Relaxed structures from a DFT study of these cases:
- a Ga dangling bond (backed by two As and one O) with added Cl near the interface of Al2O3 on cation-terminated In0.5Ga0.5As(001)
- a Ga dangling bond (backed by two As and one O) near the interface of Al2O3 on cation-terminated In0.5Ga0.5As(001)

They can include metastable forms and reference structures, such as a clean host or a free molecule. Learned potentials proposed many of the starting structures, and made any amorphous part.

A periodic cell (Al58As48ClGa28HIn28O98, charge +1, net moment 1 μB), relaxed in r2SCAN:
262
Lattice="11.849 0 0 0 11.7451 0 0.4268 0.5867 31.418" pbc="T T T"
In 0.473 0.122 0.045
In 6.548 5.624 0.013
Ga 9.115 3.134 0.098
O 7.883 10.599 0.128
Ga 2.665 3.314 0.233
In 11.452 6.606 0.268
In 6.144 0.071 0.446
Ga 8.987 9.283 0.837
Ga 2.926 9.183 0.86
As 4.392 4.753 1.514
As 7.66 1.817 1.66
As 10.27 4.722 1.664
As 7.549 7.473 1.742
As 1.69 1.672 1.826
As 1.563 7.478 1.831
As 10.557 10.793 1.88
As 4.439 10.647 2.012
In 0.061 3.228 3.116
In 5.933 3.279 3.068
Ga 9.031 0.375 3.224
Ga 3.12 6.093 3.188
Ga 8.897 6.086 3.243
In 6.016 8.971 3.274
In 0.092 9.126 3.305
Ga 3.017 0.361 3.397
As 1.698 4.649 4.632
As 7.643 10.553 4.625
As 4.468 1.82 4.718
As 10.316 1.857 4.713
As 7.528 4.642 4.688
As 4.345 7.611 4.73
As 10.304 7.593 4.673
As 1.693 10.557 4.791
In 6.043 0.262 6.13
In 0.103 6.142 6.114
Ga 8.966 9.092 6.138
In 11.895 0.325 6.159
Ga 3.046 3.235 6.165
Ga 8.926 3.246 6.187
In 5.985 6.15 6.168
Ga 3.035 9.094 6.233
As 7.592 1.747 7.643
As 1.672 1.771 7.626
As 4.385 4.698 7.644
As 10.32 4.715 7.613
As 1.652 7.616 7.643
As 7.586 7.645 7.614
As 4.421 10.582 7.635
As 10.309 10.571 7.614
Ga 3.034 0.298 9.098
Ga 8.96 0.282 9.109
In 5.993 3.228 9.111
In 11.903 3.23 9.095
Ga 3.024 6.157 9.107
Ga 8.965 6.186 9.086
In 5.99 9.096 9.115
In 11.892 9.098 9.099
As 1.639 10.581 10.545
As 4.384 1.77 10.568
As 10.323 1.754 10.572
As 1.626 4.728 10.556
As 7.599 4.728 10.553
As 4.393 7.607 10.568
As 10.316 7.625 10.585
As 7.592 10.561 10.569
In 6.025 0.323 12.034
Ga 2.989 3.254 11.994
Ga 8.971 3.265 12.02
Ga 2.979 9.069 11.983
Ga 8.934 9.08 12.048
In 11.913 0.288 12.078
In 6.021 6.179 12.081
In 11.916 6.175 12.102
As 4.366 10.538 13.361
As 1.628 1.848 13.489
As 7.607 1.839 13.48
As 4.35 4.704 13.459
As 10.283 10.539 13.503
As 10.335 4.674 13.556
As 7.621 7.628 13.581
As 1.641 7.681 13.558
Ga 3.039 0.293 14.77
Ga 8.969 0.345 14.92
In 5.876 3.195 14.942
In 5.955 9.179 14.918
Ga 3.02 6.155 14.966
In 11.929 3.269 15.126
Ga 8.996 6.113 15.074
In 11.772 9.036 15.067
As 1.578 10.722 16.222
As 4.475 1.492 16.334
As 7.436 10.812 16.318
As 7.517 4.581 16.429
As 4.485 7.589 16.39
As 10.381 1.626 16.522
As 1.743 4.752 16.525
As 10.361 7.489 16.671
Ga 2.86 9.047 17.418
Ga 8.746 9.156 17.507
Ga 3.073 2.949 17.647
Ga 8.738 2.875 17.84
In 6.405 6.476 17.829
In 0.447 0.503 18.066
O 1.5 7.984 18.158
In 6.08 0.427 18.317
In 0.391 6.181 18.364
O 7.371 8.202 18.391
O 1.64 2.146 18.598
O 7.881 1.584 18.914
O 4.36 3.342 18.946
Cl 9.72 4.541 19.02
O 2.808 10.022 19.087
O 8.758 10.2 19.127
O 3.463 6.058 19.508
O 4.33 0.714 19.59
Al 1.355 8.968 19.6
O 5.74 10.28 19.675
O 0.884 4.66 19.812
Al 4.633 4.843 19.798
O 6.135 5.823 19.804
Al 7.236 9.326 19.777
O 11.505 9.335 19.834
O 11.699 11.762 19.978
Al 1.208 2.974 20.099
Al 10.216 10.657 20.14
Al 4.042 10.794 20.144
O 11.817 6.962 20.485
Al 4.408 2.248 20.593
Al 8.058 1.493 20.754
O 11.51 2.516 20.806
O 6.31 2.197 20.89
Al 3.167 6.829 20.996
O 2.294 8.315 20.951
O 9.613 0.505 21.108
O 2.657 2.921 21.115
O 7.231 8.227 21.198
Al 0.537 5.534 21.284
Al 11.024 8.349 21.345
O 4.807 4.026 21.381
Al 6.256 6.718 21.372
O 9.613 9.558 21.421
O 8.6 3.091 21.526
Al 11.458 0.871 21.653
O 3.214 10.617 21.793
Al 10.339 3.311 21.924
Al 6.75 3.688 21.914
O 7.386 11.92 21.907
O 2.204 5.687 22.02
O 4.612 6.948 21.995
O 4.35 1.174 22.168
O 11.028 4.919 22.251
O 1.289 0.928 22.39
O 6.978 5.437 22.365
Al 3.124 4.084 22.452
O 9.924 7.398 22.475
Al 8.523 8.563 22.505
O 0.368 9.056 22.521
Al 2.187 9.247 22.47
Al 6.028 1.074 22.613
Al 9.013 11.492 22.808
Al 2.908 12.101 22.824
O 10.893 11.445 23.032
O 11.049 2.312 23.225
O 6.55 2.688 23.358
Al 10.325 6.037 23.493
O 1.643 3.757 23.606
O 2.919 8.106 23.639
O 4.209 4.753 23.704
O 8.579 9.968 23.679
Al 1.089 2.066 23.791
Al 3.84 6.561 23.801
O 7.629 7.689 23.834
Al 11.84 10.229 23.819
O 8.866 1.17 23.948
Al 7.327 5.984 24.046
O 1.827 10.339 24.066
O 8.998 5.176 24.241
O 2.84 1.299 24.355
O 11.797 6.373 24.442
O 6.21 12.197 24.376
Al 7.362 1.778 24.607
Al 1.221 5.112 24.734
O 5.305 6.798 24.753
Al 10.349 1.673 24.886
Al 8.2 8.938 25.104
Al 2.438 8.988 25.101
O 12.127 1.451 25.227
O 11.052 9.555 25.237
Al 5.08 4.676 25.253
O 6.845 4.787 25.255
O 2.671 5.939 25.259
O 6.381 9.539 25.399
O 9.5 7.563 25.556
Al 8.576 4.136 25.71
Al 11.437 7.774 25.707
O 10.272 3.35 25.773
Al 3.729 1.474 25.883
Al 5.423 8.153 25.902
Al 6.105 11.221 25.855
O 4.664 3.038 25.971
O 7.861 2.518 26.077
O 1.278 8.318 26.217
O 3.76 8.762 26.226
O 9.781 0.494 26.268
O 1.066 4.305 26.313
O 4.602 11.81 26.541
O 8.618 9.697 26.702
Al 10.313 10.504 26.698
Al 0.769 1.049 26.838
O 4.567 5.363 26.923
Al 2.654 5.107 27.025
O 2.424 1.495 27.121
Al 11.447 3.664 27.086
Al 9.406 6.646 27.057
O 11.171 6.569 27.052
O 6.599 7.471 27.094
O 12.125 11.175 27.063
O 6.973 12.046 27.207
O 8.768 5.029 27.259
Al 8.489 1.264 27.36
Al 2.628 8.098 27.603
Al 4.891 3.664 27.741
O 11.581 2.07 27.871
O 1.949 6.452 27.989
Al 7.656 8.829 28.039
Al 5.628 6.331 28.139
O 3.134 3.811 28.218
O 10.845 9.449 28.214
Al 12.138 6.205 28.447
O 4.191 7.564 28.419
Al 5.436 12.106 28.35
O 4.942 2.093 28.476
O 8.856 2.651 28.546
O 6.308 4.608 28.483
O 8.889 7.454 28.472
O 6.087 9.711 28.456
Al 12.23 10.419 28.622
Al 8.052 4.207 28.72
O 11.769 4.495 28.686
O 1.978 9.525 28.697
Al 3.107 1.956 28.755
O 9.252 12.033 28.812
O 3.731 11.903 29.147
Al 10.555 1.425 29.215
Al 5.215 8.568 29.441
Al 10.015 8.469 29.461
O 8.459 9.489 29.533
O 11.457 7.18 29.682
O 11.758 11.779 29.718
O 6.205 7.113 29.758
Al 3.041 10.476 29.764
Al 8.084 11.149 29.78
O 6.534 12.03 29.831
O 1.749 2.139 29.926
Al 0.654 3.537 30.015
O 8.35 4.741 30.439
O 10.909 2.678 30.575
O 4.198 9.387 30.596
H 4.154 3.268 30.7
O 1.492 4.655 31.075
O 10.478 8.808 31.188
O 2.151 10.786 31.252

A periodic cell (Al58As48ClGa28HIn28O98, charge +2), relaxed in r2SCAN:
262
Lattice="11.849 0 0 0 11.7451 0 0.4268 0.5867 31.418" pbc="T T T"
In 0.475 0.12 0.029
In 6.557 5.613 0
Ga 9.122 3.127 0.091
O 7.882 10.595 0.124
Ga 2.66 3.306 0.218
In 11.463 6.598 0.258
In 6.146 0.068 0.437
Ga 8.991 9.28 0.821
Ga 2.932 9.181 0.854
As 4.396 4.748 1.506
As 7.666 1.81 1.658
As 10.277 4.719 1.659
As 7.557 7.465 1.733
As 1.696 1.662 1.82
As 1.572 7.471 1.826
As 10.559 10.789 1.874
As 4.444 10.644 2.011
In 0.067 3.223 3.105
In 5.939 3.277 3.059
Ga 9.036 0.369 3.223
Ga 3.129 6.087 3.184
Ga 8.906 6.082 3.238
In 6.026 8.963 3.261
In 0.099 9.12 3.293
Ga 3.022 0.356 3.396
As 1.702 4.644 4.625
As 7.645 10.547 4.62
As 4.47 1.823 4.712
As 10.32 1.858 4.708
As 7.534 4.638 4.682
As 4.351 7.612 4.724
As 10.306 7.596 4.666
As 1.696 10.55 4.785
In 6.048 0.26 6.125
In 0.109 6.139 6.107
Ga 8.972 9.09 6.141
In 11.9 0.323 6.152
Ga 3.05 3.235 6.168
Ga 8.932 3.246 6.188
In 5.992 6.149 6.162
Ga 3.042 9.09 6.234
As 7.592 1.748 7.637
As 1.673 1.771 7.621
As 4.386 4.706 7.639
As 10.321 4.724 7.609
As 1.651 7.615 7.639
As 7.586 7.645 7.611
As 4.42 10.588 7.63
As 10.311 10.577 7.61
Ga 3.035 0.3 9.104
Ga 8.963 0.285 9.114
In 5.996 3.231 9.109
In 11.909 3.234 9.092
Ga 3.026 6.159 9.114
Ga 8.966 6.189 9.094
In 5.993 9.099 9.114
In 11.894 9.1 9.098
As 1.634 10.586 10.544
As 4.382 1.78 10.564
As 10.322 1.767 10.567
As 1.623 4.734 10.556
As 7.594 4.733 10.551
As 4.39 7.619 10.564
As 10.315 7.635 10.584
As 7.59 10.566 10.566
In 6.025 0.329 12.038
Ga 2.989 3.259 12.005
Ga 8.971 3.272 12.027
Ga 2.976 9.074 11.991
In 11.911 0.297 12.081
In 6.021 6.188 12.085
In 11.915 6.181 12.109
Ga 8.934 9.087 12.057
As 4.361 10.55 13.358
As 7.602 1.849 13.478
As 1.622 1.858 13.49
As 4.346 4.718 13.458
As 10.279 10.553 13.502
As 10.329 4.686 13.557
As 7.617 7.638 13.58
As 1.636 7.689 13.559
Ga 3.036 0.301 14.781
Ga 8.964 0.357 14.932
In 5.877 3.209 14.949
In 5.95 9.19 14.923
Ga 3.017 6.163 14.979
In 11.923 3.277 15.135
Ga 8.991 6.122 15.087
In 11.768 9.047 15.074
As 1.573 10.73 16.223
As 4.476 1.504 16.33
As 7.424 10.825 16.318
As 7.514 4.592 16.435
As 4.482 7.6 16.392
As 10.379 1.634 16.525
As 1.738 4.757 16.527
As 10.357 7.503 16.672
Ga 2.856 9.055 17.426
Ga 8.739 9.168 17.517
Ga 3.072 2.952 17.659
In 6.402 6.486 17.842
Ga 8.739 2.882 17.852
In 0.448 0.503 18.079
O 1.494 7.991 18.156
In 6.08 0.435 18.343
In 0.398 6.185 18.384
O 7.364 8.215 18.394
O 1.636 2.152 18.599
O 7.883 1.586 18.916
O 4.363 3.347 18.945
Cl 9.72 4.552 19.016
O 2.802 10.028 19.087
O 8.752 10.214 19.128
O 3.46 6.06 19.506
O 4.32 0.72 19.584
Al 1.349 8.972 19.605
O 5.739 10.294 19.676
O 0.882 4.661 19.817
Al 4.631 4.845 19.803
O 6.132 5.827 19.807
Al 7.233 9.336 19.789
O 11.497 9.336 19.831
O 11.698 11.763 19.983
Al 1.204 2.973 20.106
Al 10.213 10.662 20.147
Al 4.036 10.801 20.148
O 11.816 6.962 20.483
Al 4.406 2.25 20.6
Al 8.058 1.492 20.762
O 11.503 2.518 20.803
O 6.308 2.193 20.887
O 2.293 8.315 20.948
Al 3.165 6.829 20.998
O 9.611 0.506 21.111
O 2.657 2.922 21.116
O 7.225 8.23 21.2
Al 0.535 5.534 21.292
Al 11.019 8.35 21.346
O 4.807 4.024 21.382
Al 6.254 6.72 21.379
O 9.605 9.557 21.417
O 8.598 3.093 21.525
Al 11.453 0.877 21.665
O 3.21 10.615 21.791
Al 10.336 3.313 21.927
Al 6.748 3.686 21.916
O 7.383 11.916 21.907
O 2.203 5.687 22.02
O 4.609 6.946 21.996
O 4.348 1.165 22.165
O 11.024 4.92 22.253
O 1.288 0.929 22.39
O 6.976 5.435 22.366
Al 3.12 4.084 22.456
O 9.921 7.397 22.472
Al 8.52 8.561 22.509
O 0.366 9.057 22.517
Al 2.185 9.244 22.471
Al 6.025 1.067 22.618
Al 9.01 11.489 22.814
Al 2.904 12.095 22.828
O 10.889 11.443 23.035
O 11.047 2.304 23.219
O 6.546 2.683 23.357
Al 10.321 6.04 23.497
O 1.64 3.757 23.605
O 2.918 8.104 23.638
O 4.208 4.75 23.704
O 8.578 9.966 23.682
Al 1.092 2.065 23.794
Al 3.839 6.558 23.805
O 7.628 7.685 23.834
Al 11.839 10.227 23.819
O 8.862 1.17 23.948
Al 7.324 5.981 24.049
O 1.827 10.339 24.063
O 8.996 5.173 24.241
O 2.84 1.298 24.355
O 11.798 6.374 24.44
O 6.207 12.193 24.378
Al 7.357 1.777 24.611
Al 1.22 5.113 24.735
O 5.308 6.793 24.753
Al 10.348 1.668 24.883
Al 8.201 8.934 25.106
Al 2.439 8.988 25.101
O 12.126 1.45 25.226
O 11.053 9.551 25.236
Al 5.08 4.67 25.253
O 6.845 4.78 25.255
O 2.671 5.936 25.261
O 6.382 9.535 25.402
O 9.5 7.558 25.552
Al 8.576 4.131 25.707
Al 11.44 7.773 25.706
O 10.272 3.344 25.769
Al 3.729 1.47 25.883
Al 5.425 8.149 25.902
Al 6.103 11.215 25.855
O 4.664 3.033 25.973
O 7.859 2.514 26.082
O 1.281 8.317 26.218
O 3.762 8.759 26.225
O 9.781 0.489 26.265
O 1.066 4.303 26.313
O 4.601 11.806 26.544
O 8.621 9.69 26.705
Al 10.314 10.499 26.697
Al 0.769 1.046 26.837
O 4.569 5.358 26.924
Al 2.655 5.103 27.024
O 11.172 6.565 27.048
O 2.423 1.492 27.121
Al 11.446 3.661 27.081
Al 9.408 6.64 27.053
O 6.601 7.466 27.095
O 12.125 11.172 27.06
O 6.971 12.041 27.207
O 8.773 5.02 27.258
Al 8.489 1.254 27.355
Al 2.63 8.094 27.6
Al 4.893 3.661 27.741
O 11.583 2.069 27.873
O 1.952 6.449 27.989
Al 7.661 8.82 28.041
Al 5.63 6.325 28.136
O 3.134 3.808 28.22
O 10.848 9.442 28.213
Al 5.434 12.106 28.347
Al 12.14 6.2 28.44
O 4.194 7.562 28.419
O 4.943 2.091 28.48
O 6.313 4.603 28.484
O 8.893 7.445 28.472
O 6.099 9.707 28.465
O 8.87 2.641 28.55
Al 12.231 10.416 28.618
Al 8.057 4.197 28.714
O 11.766 4.492 28.684
O 1.978 9.521 28.697
Al 3.108 1.953 28.751
O 9.248 12.021 28.806
O 3.731 11.902 29.148
Al 10.541 1.428 29.206
Al 5.218 8.563 29.44
Al 10.021 8.461 29.458
O 8.465 9.477 29.541
O 11.46 7.172 29.679
O 11.754 11.778 29.715
O 6.205 7.106 29.758
Al 3.042 10.472 29.761
Al 8.079 11.137 29.771
O 6.534 12.027 29.829
O 1.756 2.14 29.931
Al 0.652 3.534 30.007
O 8.353 4.731 30.439
O 10.911 2.673 30.577
O 4.201 9.384 30.595
H 4.166 3.272 30.698
O 1.485 4.649 31.079
O 10.488 8.8 31.187
O 2.153 10.782 31.253

A periodic cell (Al58As48ClGa28HIn28O98), relaxed in r2SCAN:
262
Lattice="11.849 0 0 0 11.7451 0 0.4268 0.5867 31.418" pbc="T T T"
In 6.548 5.624 0.025
In 0.472 0.112 0.059
Ga 9.113 3.134 0.104
O 7.893 10.595 0.13
Ga 2.674 3.313 0.241
In 11.451 6.6 0.273
In 6.149 0.062 0.455
Ga 8.992 9.275 0.847
Ga 2.923 9.173 0.864
As 4.397 4.746 1.511
As 7.662 1.814 1.657
As 10.271 4.714 1.663
As 7.549 7.471 1.744
As 1.692 1.67 1.823
As 1.563 7.469 1.831
As 10.562 10.783 1.883
As 4.439 10.635 2.007
In 0.064 3.22 3.121
In 5.935 3.272 3.073
Ga 9.035 0.369 3.222
Ga 3.123 6.086 3.187
Ga 8.898 6.08 3.242
In 6.015 8.965 3.282
In 0.095 9.118 3.313
Ga 3.019 0.353 3.391
As 1.707 4.638 4.627
As 7.651 10.545 4.619
As 4.474 1.804 4.713
As 10.321 1.843 4.712
As 7.532 4.635 4.685
As 4.349 7.596 4.73
As 10.309 7.578 4.67
As 1.698 10.552 4.786
In 6.049 0.25 6.124
In 0.112 6.13 6.103
Ga 8.97 9.081 6.127
In 11.9 0.312 6.16
Ga 3.051 3.221 6.153
Ga 8.93 3.235 6.175
In 5.99 6.138 6.168
Ga 3.037 9.085 6.222
As 7.598 1.737 7.633
As 1.68 1.76 7.62
As 4.393 4.676 7.636
As 10.336 4.696 7.597
As 1.655 7.605 7.634
As 7.596 7.635 7.609
As 4.428 10.565 7.624
As 10.314 10.552 7.609
Ga 3.041 0.28 9.075
Ga 8.963 0.271 9.088
In 5.995 3.207 9.101
In 11.905 3.211 9.084
Ga 3.028 6.141 9.078
Ga 8.988 6.173 9.056
In 5.992 9.082 9.1
In 11.89 9.076 9.09
As 1.637 4.71 10.539
As 7.632 4.703 10.516
As 4.397 7.58 10.547
As 1.65 10.557 10.525
As 4.392 1.74 10.562
As 10.331 1.731 10.565
As 10.321 7.6 10.587
As 7.596 10.551 10.551
In 6.033 0.299 12.023
In 11.922 0.256 12.048
Ga 2.993 3.234 11.964
Ga 8.98 3.247 12.002
In 6.065 6.167 12.012
Ga 2.981 9.039 11.952
Ga 8.93 9.073 12.023
In 11.933 6.147 12.086
As 4.365 10.503 13.343
As 4.423 4.669 13.388
As 1.627 1.823 13.473
As 7.621 1.816 13.473
As 10.291 10.518 13.481
As 10.319 4.682 13.55
As 7.602 7.625 13.551
As 1.637 7.674 13.552
Ga 3.016 11.983 14.735
Ga 3.132 6.174 14.838
Ga 8.974 0.309 14.9
In 5.885 3.159 14.933
In 5.955 9.166 14.911
In 11.822 3.168 15.078
Ga 9.022 6.186 15.064
In 11.687 8.958 15.071
As 1.97 4.495 16.241
As 1.535 10.675 16.184
As 4.542 1.352 16.298
As 7.467 10.764 16.322
As 7.548 4.552 16.389
As 4.457 7.599 16.415
As 10.369 1.552 16.566
As 10.395 7.406 16.737
Ga 2.825 9.1 17.472
Ga 8.783 9.093 17.481
Ga 3.156 2.757 17.611
Ga 8.733 2.855 17.847
In 6.439 6.447 17.758
In 0.5 0.426 18.087
O 1.524 7.9 18.176
In 6.111 0.348 18.305
In 1.506 5.86 18.288
O 7.367 8.171 18.368
O 1.654 2.134 18.599
O 7.867 1.553 18.923
O 4.347 3.338 18.938
Cl 9.694 4.469 19.045
O 2.726 10.02 19.105
O 8.728 10.171 19.136
O 3.351 6.011 19.536
O 4.343 0.702 19.598
Al 1.179 8.671 19.711
Al 7.21 9.3 19.736
O 5.699 10.233 19.655
Al 4.624 4.827 19.79
O 6.052 5.88 19.768
O 11.397 9.319 19.817
O 0.874 4.655 19.854
O 11.686 11.75 19.993
Al 1.216 2.95 20.109
Al 10.177 10.672 20.125
Al 3.993 10.772 20.118
Al 4.423 2.241 20.592
O 12.07 7.157 20.638
Al 8.056 1.496 20.753
O 11.52 2.516 20.817
O 6.315 2.222 20.899
O 2.428 8.366 20.963
O 9.612 0.529 21.112
O 2.664 2.917 21.118
Al 3.186 6.839 21.07
O 7.242 8.229 21.187
Al 0.544 5.599 21.289
O 4.796 4.047 21.375
Al 6.273 6.718 21.351
Al 11.011 8.428 21.408
O 8.601 3.092 21.549
O 9.601 9.653 21.496
Al 11.455 0.865 21.645
O 3.239 10.663 21.813
Al 10.345 3.332 21.91
Al 6.785 3.685 21.926
O 7.38 11.924 21.902
O 2.224 5.682 22.045
O 4.644 6.925 22.005
O 4.358 1.224 22.185
O 11.013 4.968 22.205
O 6.997 5.442 22.347
O 1.285 0.938 22.398
Al 3.134 4.074 22.462
O 9.918 7.437 22.467
Al 8.499 8.597 22.515
O 0.403 9.157 22.507
Al 2.228 9.293 22.475
Al 6.034 1.082 22.618
Al 9.021 11.477 22.795
Al 2.92 12.143 22.822
O 10.897 11.489 23.07
O 11.049 2.36 23.238
O 6.553 2.696 23.371
Al 10.319 6.062 23.48
O 1.643 3.766 23.608
O 2.933 8.113 23.639
O 4.216 4.743 23.721
O 8.554 9.985 23.709
Al 1.073 2.082 23.791
Al 3.839 6.552 23.835
O 7.63 7.695 23.834
Al 11.875 10.286 23.844
O 8.865 1.167 23.939
Al 7.32 5.992 24.041
O 1.858 10.358 24.1
O 9.002 5.191 24.233
O 2.84 1.322 24.359
O 11.797 6.385 24.427
O 6.209 12.198 24.378
Al 7.369 1.773 24.61
Al 1.217 5.12 24.732
O 5.319 6.804 24.752
Al 10.347 1.67 24.873
Al 8.197 8.941 25.116
Al 2.449 8.988 25.108
O 12.125 1.443 25.223
O 6.855 4.786 25.246
O 11.063 9.566 25.231
Al 5.098 4.642 25.257
O 2.666 5.949 25.257
O 6.38 9.537 25.409
O 9.507 7.571 25.554
Al 8.586 4.138 25.704
Al 11.442 7.785 25.707
O 10.277 3.353 25.771
Al 3.731 1.466 25.887
Al 5.429 8.151 25.912
Al 6.107 11.221 25.855
O 4.682 3.019 25.978
O 7.868 2.521 26.073
O 1.283 8.317 26.217
O 3.765 8.752 26.234
O 9.781 0.494 26.264
O 1.068 4.306 26.308
O 4.601 11.801 26.541
O 8.621 9.696 26.709
Al 10.314 10.506 26.7
Al 0.771 1.047 26.836
O 4.572 5.353 26.912
Al 2.657 5.102 27.024
O 11.178 6.568 27.045
O 2.426 1.491 27.122
Al 11.45 3.662 27.086
Al 9.413 6.648 27.055
O 6.609 7.462 27.092
O 12.129 11.173 27.062
O 6.975 12.049 27.204
O 8.771 5.032 27.254
Al 8.494 1.266 27.361
Al 2.632 8.092 27.607
Al 4.895 3.656 27.747
O 11.579 2.066 27.865
O 1.951 6.448 27.986
Al 7.659 8.826 28.046
Al 5.636 6.323 28.138
O 3.138 3.806 28.21
O 10.85 9.446 28.21
Al 12.139 6.201 28.447
O 4.197 7.55 28.418
O 6.084 9.7 28.45
Al 5.441 12.099 28.357
O 4.943 2.085 28.481
O 8.854 2.653 28.539
O 6.311 4.602 28.476
O 8.896 7.454 28.47
Al 12.235 10.415 28.622
Al 8.058 4.209 28.72
O 11.774 4.491 28.683
O 1.983 9.519 28.693
Al 3.108 1.949 28.761
O 9.259 12.034 28.811
O 3.735 11.894 29.145
Al 10.568 1.419 29.22
Al 5.218 8.557 29.442
Al 10.021 8.468 29.463
O 8.463 9.49 29.53
O 11.461 7.179 29.679
O 11.764 11.773 29.717
O 6.215 7.107 29.752
Al 3.045 10.469 29.767
Al 8.097 11.15 29.788
O 6.541 12.02 29.831
O 1.743 2.13 29.916
Al 0.656 3.533 30.019
O 8.353 4.742 30.434
O 10.911 2.676 30.57
O 4.198 9.375 30.592
H 4.143 3.254 30.69
O 1.504 4.654 31.064
O 10.481 8.807 31.184
O 2.151 10.778 31.248
